Relaxed surfaces of PbS2O6F2 (P-3)

Miller indices refer to the conventional cell with roughly a = 6.2 Å, c = 5.6 Å. A slab's termination, or an adsorbate's site, needn't be the most stable one. Unless it was free, the lattice is the bulk crystal's, which may come from another functional.

A (01-12) slab (10 F, 30 O, 5 Pb and 10 S atoms), relaxed in r2SCAN+rVV10 with the first 21 atoms held:
55
Lattice="6.1823 0 0 0 11.8123 0 0 0 27.8149" pbc="T T F"
F 0 3.976 11.731
O 3.264 8.367 11.813
O 4.397 1.665 12.31
O 1.958 1.394 12.436
S 3.091 2.306 12.372
O 1.133 5.564 13.118
S 0 4.652 13.182
O 4.876 5.293 13.245
O 6.01 10.404 13.741
F 3.091 2.982 13.824
Pb 3.091 6.959 13.907
F 3.091 10.935 13.991
O 0.173 3.514 14.073
O 1.306 8.624 14.57
S 0 9.265 14.632
O 5.049 8.353 14.696
O 4.225 0.711 15.379
S 3.091 11.611 15.443
O 1.785 0.44 15.505
O 2.919 5.55 16.002
F 0 9.941 16.084
F 6.036 1.993 7.337
O 5.532 5.874 8.204
S 0.053 2.366 8.846
O 1.138 3.313 8.829
O 4.942 2.898 9.235
F 5.887 7.991 9.276
O 0.367 1.095 9.465
Pb 3.253 4.708 9.458
S 5.952 6.43 9.467
F 3.034 8.874 9.514
O 1.146 6.216 9.858
O 4.971 6.184 10.525
O 4.05 10.496 10.916
S 3.004 9.499 10.954
O 1.662 10.032 11.054
O 2.916 3.446 11.492
Pb 6.149 11.752 11.652
Pb 0.033 2.166 16.163
O 3.266 10.471 16.323
O 4.52 3.885 16.761
O 2.132 3.421 16.899
S 3.178 4.419 16.861
O 1.211 7.734 17.289
O 5.037 7.702 17.957
O 5.815 1.01 18.349
F 3.148 5.044 18.3
S 0.23 7.487 18.348
Pb 2.929 9.21 18.357
F 0.295 5.927 18.539
O 1.24 11.02 18.58
O 5.045 10.604 18.986
S 6.129 11.551 18.969
O 0.65 8.043 19.611
F 0.147 0.112 20.478

A (10-12) slab (10 F, 30 O, 5 Pb and 10 S atoms), relaxed in r2SCAN+rVV10 with the first 31 atoms held:
55
Lattice="6.1823 0 0 0 11.8123 0 0 0 30.8286" pbc="T T F"
F 3.091 2.358 11.731
O 1.785 11.248 12.595
O 2.919 4.449 12.884
S 3.091 10.883 13.126
S 3.091 3.035 13.182
Pb 3.091 6.959 13.154
O 3.264 9.468 13.424
O 4.397 2.67 13.713
O 1.958 2.399 13.839
F 0 9.317 13.991
F 3.091 11.559 14.577
O 1.133 6.665 14.729
O 4.876 6.394 14.855
O 6.01 11.408 15.145
Pb 0 2.105 15.414
S 0 6.029 15.386
S 0 9.993 15.443
O 0.173 4.615 15.684
O 1.306 9.628 15.973
O 5.049 9.357 16.1
F 3.091 4.464 16.251
F 0 6.706 16.838
O 4.225 1.812 16.989
O 1.785 1.541 17.116
O 2.919 6.555 17.405
S 3.091 1.176 17.646
S 3.091 5.14 17.703
Pb 3.091 9.064 17.675
O 3.264 11.573 17.944
O 4.397 4.775 18.234
F 3.091 1.852 19.098
F 2.559 10.89 7.602
S 2.733 11.086 9.148
O 4.15 10.878 9.342
O 2.222 0.593 9.423
F 6.041 7.374 9.589
O 1.882 10.036 9.719
Pb 0.028 11.289 10.818
S 6.096 7.661 11.12
O 5.624 9.033 11.233
O 1.301 7.462 11.458
O 5.176 6.707 11.695
O 4.213 11.507 12.47
O 1.969 4.516 18.359
O 1.007 9.316 19.133
O 4.881 8.56 19.37
O 0.558 6.989 19.596
S 0.086 8.361 19.709
Pb 6.155 4.734 20.011
O 4.3 5.987 21.11
F 0.141 8.649 21.24
O 3.96 3.618 21.406
O 2.032 5.144 21.486
S 3.449 4.937 21.68
F 3.623 5.133 23.227

A (0001) slab (10 F, 30 O, 5 Pb and 10 S atoms), relaxed in r2SCAN+rVV10 with the first 21 atoms held:
55
Lattice="6.1823 0 0 -3.0912 5.3541 0 0 0 40.8317" pbc="T T F"
O 1.958 0.931 16.733
O 4.397 1.23 16.733
O 2.919 3.193 16.733
S 3.091 1.785 17.06
F 0 3.569 17.183
F 3.091 1.785 18.662
S 0 3.569 18.785
O 0.173 2.161 19.112
O -1.306 4.124 19.112
O 1.133 4.423 19.112
Pb 0 0 20.416
O 1.958 0.931 21.72
O 4.397 1.23 21.72
O 2.919 3.193 21.72
S 3.091 1.785 22.047
F 0 3.569 22.17
F 3.091 1.785 23.648
S 0 3.569 23.772
O 0.173 2.161 24.099
O -1.306 4.124 24.099
O 1.133 4.423 24.099
F 0 3.569 7.551
S 0 3.569 9.12
O 0.403 2.221 9.455
O -1.37 3.895 9.455
O 0.966 4.593 9.455
Pb 0 0 10.635
O 2.005 0.891 11.892
O 4.408 1.29 11.892
O 2.861 3.172 11.892
S 3.091 1.785 12.222
F 0 3.569 12.303
F 3.091 1.785 13.799
S 0 3.569 13.878
O 0.204 2.178 14.207
O -1.307 4.088 14.207
O 1.103 4.442 14.207
Pb 0 0 15.462
Pb 0 0 25.37
O 1.989 0.912 26.625
O 4.398 1.266 26.625
O 2.887 3.176 26.625
S 3.091 1.785 26.954
F 0 3.569 27.033
F 3.091 1.785 28.529
S 0 3.569 28.61
O 0.23 2.182 28.939
O -1.317 4.064 28.939
O 1.086 4.463 28.939
Pb 0 0 30.196
O 2.125 0.761 31.377
O 4.461 1.459 31.377
O 2.688 3.133 31.377
S 3.091 1.785 31.712
F 3.091 1.785 33.281
